Relaxed structures from a DFT study of W substituting for Al at the Σ5 (210)[001] symmetric tilt grain boundary in L12 Al3Sc

They can include metastable forms and reference structures, such as a clean host or a free molecule. Learned potentials proposed many of the starting structures, and made any amorphous part.

A periodic cell (Al80Sc27W), relaxed in r2SCAN:
108
Lattice="12.2598 0 0 0 12.2598 0 0 0 12.2598" pbc="T T T"
Al 6.13 2.043 0.004
Al 2.049 6.122 0.013
Al 10.213 6.123 0.011
Sc 0 8.174 0.004
Sc 4.082 8.174 0.003
Sc 8.18 8.173 0.001
Al 2.049 10.224 0.013
Al 6.13 10.212 0
Al 10.212 10.223 0.011
Al 1.998 2.043 0.087
Al 10.263 2.044 0.087
Al 6.13 0.003 2.044
Al 1.995 0.09 2.045
Al 10.266 0.091 2.044
W 0.001 2.043 2.044
Al 4.097 2.044 2.045
Al 8.164 2.043 2.042
Al 1.996 3.995 2.044
Al 10.266 3.996 2.042
Al 6.132 4.084 2.044
Al 0.001 6.134 2.043
Al 4.083 6.122 2.044
Al 8.179 6.122 2.044
Al 2.044 8.174 2.044
Al 6.131 8.173 2.044
Al 10.218 8.172 2.043
Al 0.001 10.213 2.044
Al 4.083 10.225 2.044
Al 8.179 10.224 2.044
Al 1.999 2.043 4
Al 10.264 2.044 4
Al 6.131 2.043 4.084
Sc 0.001 4.106 4.108
Sc 4.099 4.089 4.09
Sc 8.165 4.089 4.09
Al 2.05 6.124 4.076
Al 6.131 6.135 4.087
Al 10.213 6.123 4.075
Sc 0.002 8.173 4.084
Sc 4.082 8.174 4.087
Sc 8.18 8.173 4.085
Al 2.049 10.223 4.076
Al 6.131 10.212 4.089
Al 10.213 10.225 4.074
Sc 0.001 12.242 4.107
Sc 4.098 12.257 4.09
Sc 8.164 12.257 4.09
Al 2.049 0.014 6.123
Al 6.131 -0.001 6.136
Al 10.213 0.012 6.124
Al 0.001 2.044 6.137
Al 4.084 2.043 6.124
Al 8.178 2.043 6.123
Al 2.05 4.073 6.124
Al 6.131 4.087 6.136
Al 10.213 4.075 6.124
Al 0.002 6.133 6.134
Al 4.088 6.13 6.131
Al 8.173 6.131 6.132
Al 2.042 8.173 6.129
Al 6.132 8.174 6.131
Al 10.219 8.174 6.13
Al 0.002 10.215 6.134
Al 4.088 10.216 6.132
Al 8.172 10.216 6.132
Sc 0.002 0.003 8.174
Sc 4.081 0.002 8.174
Sc 8.179 0.001 8.173
Al 2.045 2.044 8.173
Al 6.131 2.043 8.174
Al 10.217 2.043 8.174
Sc 0 4.084 8.173
Sc 4.083 4.085 8.175
Sc 8.18 4.085 8.173
Al 2.043 6.128 8.173
Al 6.131 6.129 8.175
Al 10.217 6.13 8.175
Sc 0.001 8.173 8.174
Sc 4.087 8.173 8.172
Sc 8.175 8.174 8.175
Al 2.044 10.217 8.173
Al 6.13 10.218 8.173
Al 10.218 10.218 8.175
Al 2.049 0.012 10.224
Al 6.131 0 10.212
Al 10.212 0.014 10.223
Al 0.001 2.043 10.211
Al 4.084 2.044 10.225
Al 8.177 2.043 10.224
Al 2.049 4.075 10.223
Al 6.131 4.088 10.211
Al 10.213 4.073 10.225
Al 0 6.132 10.213
Al 4.09 6.131 10.216
Al 8.174 6.131 10.216
Al 2.043 8.173 10.218
Al 6.13 8.173 10.217
Al 10.22 8.174 10.218
Al 0 10.214 10.214
Al 4.089 10.216 10.215
Al 8.174 10.216 10.216
Sc 0.001 4.105 12.24
Sc 0.001 12.241 12.24
Sc 4.098 4.089 12.257
Sc 8.163 4.09 12.257
Al 6.131 6.135 12.259
Sc 4.097 12.257 12.258
Sc 8.162 12.257 12.258

A periodic cell (Al125Sc42W), relaxed in r2SCAN with the first 24 atoms held:
168
Lattice="12.2598 0 0 0 9.1379 0 0 0 26.415" pbc="T T T"
Al 2.043 1.541 0.216
Al 6.13 1.541 0.216
Al 10.217 1.541 0.216
Sc 0 8.482 0.871
Sc 4.087 8.482 0.871
Sc 8.173 8.482 0.871
Al 2.043 4.019 1.262
Al 6.13 4.019 1.262
Al 10.217 4.019 1.262
Al 0 2.273 1.929
Al 4.087 2.273 1.929
Al 8.173 2.273 1.929
Al 0 6.841 24.487
Al 4.087 6.841 24.487
Al 8.173 6.841 24.487
Al 2.043 8.588 25.153
Al 6.13 8.588 25.153
Al 10.217 8.588 25.153
Sc 0 3.913 25.544
Sc 4.087 3.913 25.544
Sc 8.173 3.913 25.544
Al 2.043 6.11 26.199
Al 6.13 6.11 26.199
Al 10.217 6.11 26.199
Al 2.046 6.922 2.256
Al 6.13 6.921 2.258
Al 10.216 6.921 2.256
Al 2.046 0.459 2.861
Al 6.13 0.46 2.868
Al 10.216 0.459 2.861
Sc 0 5.026 2.973
Sc 4.09 5.025 2.979
Sc 8.171 5.025 2.979
Al -0.001 7.793 3.825
Al 4.086 7.793 3.835
Al 8.172 7.792 3.834
Al 2.043 3.197 3.882
Al 6.129 3.198 3.891
Al 10.214 3.197 3.882
Sc -0.001 1.383 4.739
Sc 4.086 1.383 4.755
Sc 8.171 1.382 4.755
Al 2.043 5.925 4.815
Al 6.129 5.925 4.824
Al 10.216 5.924 4.815
Al 2.041 8.679 5.642
Al 10.216 8.68 5.643
Al -0.001 4.108 5.696
Al 4.09 4.107 5.716
Al 8.167 4.107 5.715
Al 6.129 8.683 5.669
Al 2.049 2.272 6.612
Al 6.129 2.282 6.614
Al 10.207 2.272 6.612
Sc -0.001 6.854 6.606
Sc 4.082 6.853 6.616
Sc 8.176 6.852 6.616
Al -0.001 0.452 7.48
Al 4.084 0.455 7.524
Al 8.174 0.455 7.524
Al 2.052 5.02 7.572
Al 6.13 5.016 7.564
Al 10.207 5.02 7.571
Sc 12.258 3.189 8.402
Al 2.048 7.802 8.399
Al 6.128 7.773 8.418
Al 10.209 7.802 8.398
Sc 4.095 3.176 8.466
Sc 8.164 3.177 8.465
Al 6.129 1.363 9.345
Al 1.987 1.404 9.379
Al 10.269 1.403 9.38
Al -0.001 5.899 9.362
Al 4.092 5.899 9.391
Al 8.165 5.9 9.39
Sc 12.258 8.638 10.223
Sc 4.073 8.672 10.275
Sc 8.182 8.671 10.275
Al 1.969 4.026 10.386
Al 10.289 4.025 10.385
Al 6.128 4.092 10.351
Al 2.047 6.737 10.938
Al 10.207 6.736 10.937
Al 6.127 6.767 10.955
W 12.258 2.281 11.189
Al 4.072 2.307 11.302
Al 8.186 2.305 11.301
Al 1.975 0.646 11.927
Al 6.128 0.59 11.943
Al 10.281 0.646 11.927
Sc 4.089 5.206 12.339
Sc 8.171 5.207 12.338
Sc 12.258 5.241 12.346
Al 1.862 3.043 12.95
Al 10.394 3.043 12.949
Al 6.128 3.049 12.988
Al 2.065 7.645 13.387
Al 6.129 7.63 13.399
Al 10.194 7.644 13.386
Sc 12.257 0.755 14.044
Sc 4.083 0.716 14.053
Sc 8.174 0.716 14.054
Al 2.051 5.153 14.447
Al 10.209 5.151 14.448
Al 6.13 5.154 14.461
Al -0.001 6.902 15.098
Al 4.077 6.898 15.113
Al 8.18 6.897 15.113
Al 2.052 2.26 15.446
Al 10.207 2.261 15.446
Al 6.13 2.251 15.46
Al 6.13 8.713 16.048
Al 2.043 8.718 16.051
Al 10.218 8.72 16.052
Sc -0.001 4.148 16.173
Sc 4.094 4.154 16.186
Sc 8.166 4.152 16.188
Al -0.001 1.38 17.024
Al 4.081 1.377 17.024
Al 8.178 1.377 17.025
Al 2.042 5.971 17.073
Al 6.131 5.971 17.088
Al 10.219 5.971 17.074
Sc 0 7.781 17.938
Sc 4.085 7.779 17.94
Sc 8.174 7.78 17.939
Al 2.043 3.238 18.01
Al 6.13 3.241 18.019
Al 10.217 3.238 18.01
Al 2.041 0.477 18.848
Al 6.13 0.476 18.847
Al 10.218 0.476 18.848
Al -0.001 5.053 18.903
Al 4.084 5.054 18.911
Al 8.173 5.054 18.911
Sc 0 2.308 19.808
Sc 4.085 2.305 19.805
Sc 8.174 2.306 19.805
Al 2.042 6.876 19.802
Al 6.129 6.877 19.806
Al 10.216 6.877 19.802
Al -0.001 8.699 20.701
Al 4.085 8.698 20.702
Al 8.174 8.698 20.701
Al 2.043 4.133 20.762
Al 6.129 4.135 20.763
Al 10.215 4.133 20.762
Al 2.043 1.372 21.599
Al 6.13 1.371 21.598
Al 10.216 1.372 21.599
Sc -0.001 5.968 21.665
Sc 4.085 5.97 21.667
Sc 8.173 5.97 21.667
Al 2.041 7.781 22.528
Al 6.128 7.781 22.527
Al 10.215 7.781 22.527
Al -0.001 3.235 22.585
Al 4.086 3.234 22.584
Al 8.172 3.235 22.583
Sc -0.001 0.463 23.44
Sc 4.086 0.463 23.441
Sc 8.173 0.463 23.44
Al 10.214 5.035 23.55
Al 2.041 5.035 23.55
Al 6.127 5.036 23.55
Al 2.043 2.361 24.16
Al 6.129 2.362 24.16
Al 10.215 2.361 24.16

A periodic cell (Al125Sc42W), relaxed in r2SCAN with the first 24 atoms held:
168
Lattice="12.2598 0 0 0 9.1379 0 0 0 26.415" pbc="T T T"
Al 2.043 1.541 0.216
Al 6.13 1.541 0.216
Al 10.217 1.541 0.216
Sc 0 8.482 0.871
Sc 4.087 8.482 0.871
Sc 8.173 8.482 0.871
Al 2.043 4.019 1.262
Al 6.13 4.019 1.262
Al 10.217 4.019 1.262
Al 0 2.273 1.929
Al 4.087 2.273 1.929
Al 8.173 2.273 1.929
Al 0 6.841 24.487
Al 4.087 6.841 24.487
Al 8.173 6.841 24.487
Al 2.043 8.588 25.153
Al 6.13 8.588 25.153
Al 10.217 8.588 25.153
Sc 0 3.913 25.544
Sc 4.087 3.913 25.544
Sc 8.173 3.913 25.544
Al 2.043 6.11 26.199
Al 6.13 6.11 26.199
Al 10.217 6.11 26.199
Al 2.047 6.918 2.258
Al 6.131 6.924 2.259
Al 10.216 6.918 2.259
Al 2.044 0.462 2.864
Al 6.131 0.461 2.869
Al 10.217 0.461 2.863
Sc 0 5.025 2.974
Sc 4.085 5.027 2.982
Sc 8.176 5.025 2.982
Al -0.001 7.796 3.827
Al 4.088 7.795 3.832
Al 8.172 7.795 3.832
Al 2.041 3.195 3.877
Al 6.128 3.201 3.894
Al 10.216 3.196 3.876
Sc 12.258 1.391 4.743
Sc 4.081 1.386 4.754
Sc 8.177 1.386 4.754
Al 2.047 5.914 4.826
Al 6.13 5.928 4.813
Al 10.212 5.914 4.826
Al -0.001 4.108 5.699
Al 4.08 4.113 5.717
Al 8.176 4.114 5.717
Al 2.045 8.689 5.668
Al 6.13 8.689 5.655
Al 10.213 8.687 5.666
Al 2.043 2.303 6.6
Al 6.129 2.274 6.608
Al 10.216 2.304 6.601
Sc -0.001 6.863 6.579
Sc 4.092 6.855 6.602
Sc 8.168 6.854 6.602
Al 4.084 0.449 7.51
Al 8.176 0.448 7.509
Al 0 0.461 7.491
Al 6.13 5.024 7.564
Al 1.989 5.054 7.633
Al 10.27 5.053 7.634
Al 1.988 7.71 8.43
Al 10.27 7.711 8.429
Al 6.13 7.776 8.402
Sc -0.001 3.149 8.452
Sc 4.091 3.175 8.46
Sc 8.167 3.175 8.459
Al 2.053 1.361 9.321
Al 6.13 1.366 9.324
Al 10.206 1.361 9.322
W 0 5.907 9.379
Al 4.096 5.912 9.378
Al 8.163 5.912 9.379
Al 6.127 4.111 10.334
Al 1.98 4.161 10.291
Al 10.275 4.162 10.289
Sc -0.001 8.684 10.257
Sc 4.086 8.681 10.251
Sc 8.174 8.681 10.252
Al 2.003 6.753 10.909
Al 6.128 6.777 10.941
Al 10.255 6.752 10.909
Al -0.001 2.289 11.276
Al 4.082 2.314 11.267
Al 8.177 2.314 11.267
Al 2.049 0.573 11.946
Al 6.13 0.578 11.94
Al 10.212 0.573 11.948
Sc 4.093 5.227 12.332
Sc 8.165 5.229 12.332
Sc 0 5.256 12.343
Al 6.128 3.039 12.99
Al 2.039 3.053 12.973
Al 10.217 3.054 12.973
Al 2.082 7.611 13.399
Al 6.133 7.615 13.402
Al 10.179 7.609 13.398
Sc 0.001 0.659 14.074
Sc 4.093 0.71 14.061
Sc 8.167 0.708 14.063
Al 2.058 5.146 14.462
Al 6.131 5.142 14.46
Al 10.204 5.146 14.462
Al -0.001 6.887 15.11
Al 4.092 6.885 15.126
Al 8.168 6.885 15.126
Al 2.041 2.237 15.449
Al 10.22 2.237 15.448
Al 6.131 2.237 15.461
Al 2.047 8.694 16.049
Al 10.217 8.694 16.049
Al 6.132 8.699 16.059
Sc 0.001 4.14 16.164
Sc 4.091 4.132 16.183
Sc 8.17 4.132 16.183
Al 0 1.364 17.024
Al 4.085 1.363 17.027
Al 8.177 1.363 17.027
Al 2.045 5.956 17.084
Al 6.132 5.956 17.089
Al 10.217 5.957 17.084
Sc 0 7.769 17.937
Sc 4.086 7.769 17.944
Sc 8.175 7.769 17.944
Al 2.041 3.229 18.01
Al 6.13 3.23 18.018
Al 10.219 3.23 18.01
Al 2.042 0.465 18.848
Al 6.131 0.467 18.849
Al 10.219 0.466 18.848
Al -0.001 5.042 18.906
Al 4.085 5.042 18.912
Al 8.175 5.042 18.911
Sc 0 2.296 19.802
Sc 4.085 2.296 19.803
Sc 8.175 2.297 19.804
Al 2.042 6.867 19.804
Al 6.13 6.868 19.807
Al 10.218 6.867 19.804
Al 0 8.69 20.702
Al 4.087 8.69 20.703
Al 8.174 8.691 20.703
Al 2.042 4.127 20.762
Al 6.129 4.126 20.763
Al 10.217 4.127 20.761
Al 2.042 1.365 21.598
Al 6.13 1.365 21.598
Al 10.217 1.366 21.598
Sc -0.001 5.963 21.665
Sc 4.086 5.963 21.668
Sc 8.173 5.963 21.667
Al 2.041 7.775 22.529
Al 6.129 7.776 22.529
Al 10.216 7.775 22.529
Al -0.001 3.231 22.583
Al 4.086 3.23 22.584
Al 8.174 3.23 22.583
Sc 0 0.46 23.438
Sc 4.087 0.46 23.438
Sc 8.174 0.46 23.438
Al 2.04 5.032 23.551
Al 6.127 5.032 23.551
Al 10.215 5.033 23.551
Al 2.043 2.359 24.159
Al 6.13 2.358 24.159
Al 10.216 2.359 24.159

A periodic cell (Al125Sc42W), relaxed in r2SCAN with the first 24 atoms held:
168
Lattice="12.2598 0 0 0 9.1379 0 0 0 26.415" pbc="T T T"
Al 2.043 1.541 0.216
Al 6.13 1.541 0.216
Al 10.217 1.541 0.216
Sc 0 8.482 0.871
Sc 4.087 8.482 0.871
Sc 8.173 8.482 0.871
Al 2.043 4.019 1.262
Al 6.13 4.019 1.262
Al 10.217 4.019 1.262
Al 0 2.273 1.929
Al 4.087 2.273 1.929
Al 8.173 2.273 1.929
Al 0 6.841 24.487
Al 4.087 6.841 24.487
Al 8.173 6.841 24.487
Al 2.043 8.588 25.153
Al 6.13 8.588 25.153
Al 10.217 8.588 25.153
Sc 0 3.913 25.544
Sc 4.087 3.913 25.544
Sc 8.173 3.913 25.544
Al 2.043 6.11 26.199
Al 6.13 6.11 26.199
Al 10.217 6.11 26.199
Al 2.044 6.92 2.259
Al 6.131 6.923 2.259
Al 10.219 6.923 2.26
Al 2.044 0.458 2.861
Al 6.13 0.461 2.864
Al 10.217 0.461 2.864
Sc 0.002 5.026 2.985
Sc 4.085 5.026 2.984
Sc 8.173 5.028 2.978
Al 0.001 7.795 3.833
Al 4.085 7.795 3.834
Al 8.173 7.796 3.834
Al 2.042 3.192 3.881
Al 6.126 3.201 3.887
Al 10.216 3.202 3.888
Sc 4.086 1.385 4.749
Sc 12.258 1.385 4.749
Sc 8.172 1.388 4.753
Al 2.044 5.926 4.83
Al 6.126 5.929 4.822
Al 10.22 5.928 4.821
Al 0.013 4.114 5.719
Al 4.071 4.114 5.719
Al 8.171 4.113 5.714
Al 2.042 8.68 5.653
Al 6.128 8.688 5.659
Al 10.216 8.687 5.658
Al 2.043 2.273 6.594
Al 6.13 2.281 6.605
Al 10.214 2.281 6.605
Sc 0.004 6.858 6.616
Sc 4.082 6.859 6.617
Sc 8.173 6.857 6.611
Al 0.017 0.448 7.526
Al 4.068 0.448 7.527
Al 8.173 0.454 7.516
Al 6.125 5.034 7.577
Al 10.222 5.033 7.577
Al 2.042 5.003 7.688
Sc 4.106 3.164 8.444
Sc 12.24 3.164 8.442
Al 2.042 7.787 8.423
Al 6.123 7.784 8.406
Al 10.223 7.784 8.405
Sc 8.173 3.181 8.461
Al 6.126 1.367 9.337
Al 10.22 1.367 9.337
Al 2.044 1.434 9.368
Al 0.064 5.836 9.43
Al 4.022 5.835 9.431
Al 8.172 5.913 9.377
Al 6.144 4.105 10.342
Al 10.199 4.103 10.343
Sc 0.006 8.663 10.278
Sc 4.079 8.662 10.277
Sc 8.172 8.682 10.263
W 2.041 4.042 10.364
Al 2.041 6.67 10.923
Al 6.111 6.76 10.928
Al 10.231 6.759 10.926
Al 0.034 2.37 11.244
Al 4.049 2.37 11.244
Al 8.172 2.324 11.288
Al 6.115 0.614 11.941
Al 10.232 0.616 11.94
Al 2.043 0.632 11.951
Sc 8.174 5.257 12.339
Sc 0.003 5.27 12.366
Sc 4.081 5.268 12.363
Al 2.041 3.115 12.931
Al 6.102 3.064 12.996
Al 10.236 3.066 12.994
Al 2.045 7.621 13.37
Al 6.134 7.628 13.383
Al 10.213 7.627 13.381
Sc 4.094 0.668 14.07
Sc 8.174 0.698 14.06
Sc 12.252 0.671 14.068
Al 2.044 5.175 14.49
Al 6.141 5.164 14.465
Al 10.207 5.163 14.465
Al 4.092 6.893 15.119
Al 8.172 6.894 15.126
Al 12.255 6.893 15.118
Al 2.043 2.249 15.403
Al 6.135 2.226 15.46
Al 10.213 2.228 15.459
Al 2.046 8.699 16.036
Al 6.135 8.695 16.055
Al 10.216 8.697 16.056
Sc 4.092 4.134 16.157
Sc 8.174 4.132 16.18
Sc 12.256 4.135 16.158
Al 0.007 1.368 17.016
Al 4.079 1.368 17.016
Al 8.174 1.358 17.029
Al 2.045 5.959 17.083
Al 6.13 5.961 17.082
Al 10.219 5.96 17.085
Sc 0.003 7.778 17.941
Sc 4.084 7.778 17.941
Sc 8.173 7.769 17.945
Al 2.043 3.225 17.994
Al 6.129 3.229 18.01
Al 10.219 3.23 18.011
Al 2.043 0.472 18.843
Al 6.128 0.47 18.843
Al 10.219 0.469 18.845
Al 0.004 5.043 18.899
Al 4.08 5.043 18.9
Al 8.173 5.042 18.907
Sc 0.002 2.299 19.799
Sc 4.083 2.299 19.799
Sc 8.173 2.3 19.805
Al 2.043 6.872 19.802
Al 6.127 6.87 19.803
Al 10.219 6.87 19.803
Al -0.001 8.694 20.7
Al 4.088 8.694 20.701
Al 8.173 8.692 20.701
Al 2.042 4.128 20.756
Al 6.127 4.127 20.76
Al 10.217 4.127 20.759
Al 2.043 1.368 21.595
Al 6.128 1.368 21.596
Al 10.217 1.367 21.597
Sc 0.001 5.964 21.662
Sc 4.085 5.964 21.662
Sc 8.172 5.964 21.662
Al 2.042 7.777 22.528
Al 6.127 7.776 22.528
Al 10.215 7.776 22.528
Al 0 3.232 22.58
Al 4.085 3.231 22.58
Al 8.173 3.231 22.582
Sc 0 0.462 23.437
Sc 4.086 0.462 23.438
Sc 8.172 0.461 23.437
Al 2.041 5.033 23.549
Al 6.127 5.034 23.549
Al 10.214 5.034 23.548
Al 2.042 2.36 24.158
Al 6.128 2.359 24.158
Al 10.216 2.359 24.158

A periodic cell (Al125Sc42W), relaxed in r2SCAN with the first 24 atoms held:
168
Lattice="12.2598 0 0 0 9.1379 0 0 0 26.415" pbc="T T T"
Al 2.043 1.541 0.216
Al 6.13 1.541 0.216
Al 10.217 1.541 0.216
Sc 0 8.482 0.871
Sc 4.087 8.482 0.871
Sc 8.173 8.482 0.871
Al 2.043 4.019 1.262
Al 6.13 4.019 1.262
Al 10.217 4.019 1.262
Al 0 2.273 1.929
Al 4.087 2.273 1.929
Al 8.173 2.273 1.929
Al 0 6.841 24.487
Al 4.087 6.841 24.487
Al 8.173 6.841 24.487
Al 2.043 8.588 25.153
Al 6.13 8.588 25.153
Al 10.217 8.588 25.153
Sc 0 3.913 25.544
Sc 4.087 3.913 25.544
Sc 8.173 3.913 25.544
Al 2.043 6.11 26.199
Al 6.13 6.11 26.199
Al 10.217 6.11 26.199
Al 2.045 6.924 2.257
Al 6.13 6.927 2.258
Al 10.217 6.927 2.259
Al 2.043 0.463 2.865
Al 6.132 0.464 2.862
Al 10.214 0.464 2.861
Sc 0.001 5.025 2.975
Sc 4.086 5.026 2.977
Sc 8.173 5.027 2.97
Al 0.001 7.797 3.832
Al 4.084 7.798 3.832
Al 8.172 7.797 3.834
Al 2.041 3.195 3.895
Al 6.128 3.202 3.887
Al 10.215 3.201 3.886
Sc 4.087 1.385 4.747
Sc 12.256 1.385 4.747
Sc 8.172 1.389 4.76
Al 2.043 5.935 4.813
Al 6.129 5.928 4.815
Al 10.216 5.93 4.815
Al 0.009 4.106 5.704
Al 4.074 4.106 5.706
Al 8.17 4.118 5.71
Al 2.043 8.693 5.654
Al 6.119 8.694 5.661
Al 10.225 8.694 5.663
Al 6.119 2.279 6.61
Al 10.223 2.278 6.609
Sc 0.002 6.86 6.602
Sc 4.082 6.86 6.602
Sc 8.172 6.871 6.609
Al 2.042 2.236 6.705
Al 8.173 0.466 7.518
Al 0.087 0.49 7.577
Al 3.995 0.491 7.576
Al 6.136 5.035 7.552
Al 10.208 5.036 7.553
Al 2.042 5.051 7.56
Sc 4.113 3.216 8.449
Sc 12.229 3.218 8.447
Al 6.116 7.802 8.406
Al 10.227 7.802 8.407
Al 2.042 7.899 8.428
Sc 8.173 3.191 8.464
Al 6.136 1.376 9.333
Al 10.211 1.373 9.331
W 2.04 1.409 9.391
Al 4.085 5.928 9.374
Al 8.171 5.924 9.374
Al 12.258 5.927 9.373
Al 2.04 4.035 10.337
Sc -0.001 8.662 10.315
Sc 4.085 8.665 10.313
Sc 8.171 8.694 10.262
Al 6.121 4.108 10.352
Al 10.22 4.108 10.351
Al 2.042 6.711 10.915
Al 6.14 6.771 10.946
Al 10.2 6.772 10.947
Al 0.057 2.306 11.229
Al 4.026 2.307 11.229
Al 8.171 2.324 11.285
Al 2.041 0.649 11.931
Al 6.12 0.624 11.95
Al 10.223 0.622 11.951
Sc 4.089 5.249 12.345
Sc 8.171 5.208 12.325
Sc 12.254 5.253 12.345
Al 2.041 3.083 13.04
Al 6.091 3.067 12.992
Al 10.243 3.066 12.993
Al 6.124 7.644 13.394
Al 10.221 7.645 13.395
Al 2.04 7.653 13.353
Sc 0 0.719 14.085
Sc 4.083 0.718 14.085
Sc 8.172 0.724 14.069
Al 2.042 5.21 14.461
Al 6.132 5.169 14.46
Al 10.212 5.168 14.46
Al 4.085 6.915 15.116
Al 8.171 6.91 15.112
Al 12.258 6.914 15.118
Al 2.042 2.239 15.491
Al 6.13 2.257 15.462
Al 10.214 2.256 15.462
Al 2.043 8.712 16.058
Al 6.13 8.717 16.054
Al 10.218 8.718 16.056
Sc 0.003 4.148 16.157
Sc 4.08 4.149 16.157
Sc 8.172 4.152 16.167
Al 4.09 1.38 17.039
Al 8.173 1.382 17.031
Al 12.253 1.379 17.039
Al 2.043 5.976 17.08
Al 6.128 5.974 17.079
Al 10.219 5.973 17.08
Sc 4.086 7.786 17.943
Sc 8.172 7.787 17.941
Sc 12.259 7.785 17.944
Al 2.042 3.243 18.014
Al 6.127 3.246 18.014
Al 10.217 3.246 18.014
Al 2.042 0.482 18.852
Al 6.129 0.482 18.85
Al 10.216 0.482 18.851
Al 0 5.054 18.901
Al 4.082 5.054 18.902
Al 8.172 5.056 18.904
Sc 4.086 2.31 19.811
Sc 8.172 2.31 19.807
Sc 12.257 2.31 19.811
Al 2.042 6.879 19.805
Al 6.128 6.878 19.802
Al 10.216 6.878 19.803
Al 0 8.701 20.705
Al 4.085 8.701 20.704
Al 8.172 8.701 20.704
Al 2.042 4.137 20.762
Al 6.128 4.136 20.761
Al 10.215 4.136 20.761
Al 2.042 1.374 21.599
Al 6.129 1.374 21.601
Al 10.214 1.374 21.6
Sc -0.001 5.971 21.664
Sc 4.085 5.971 21.664
Sc 8.172 5.971 21.663
Al 2.041 7.781 22.529
Al 6.128 7.782 22.529
Al 10.214 7.782 22.529
Al 4.086 3.237 22.584
Al 8.171 3.237 22.584
Al 12.258 3.238 22.585
Sc -0.001 0.466 23.439
Sc 4.086 0.464 23.439
Sc 8.172 0.464 23.442
Al 2.041 5.038 23.551
Al 6.127 5.037 23.551
Al 10.213 5.038 23.551
Al 2.043 2.363 24.159
Al 6.128 2.362 24.159
Al 10.216 2.364 24.159
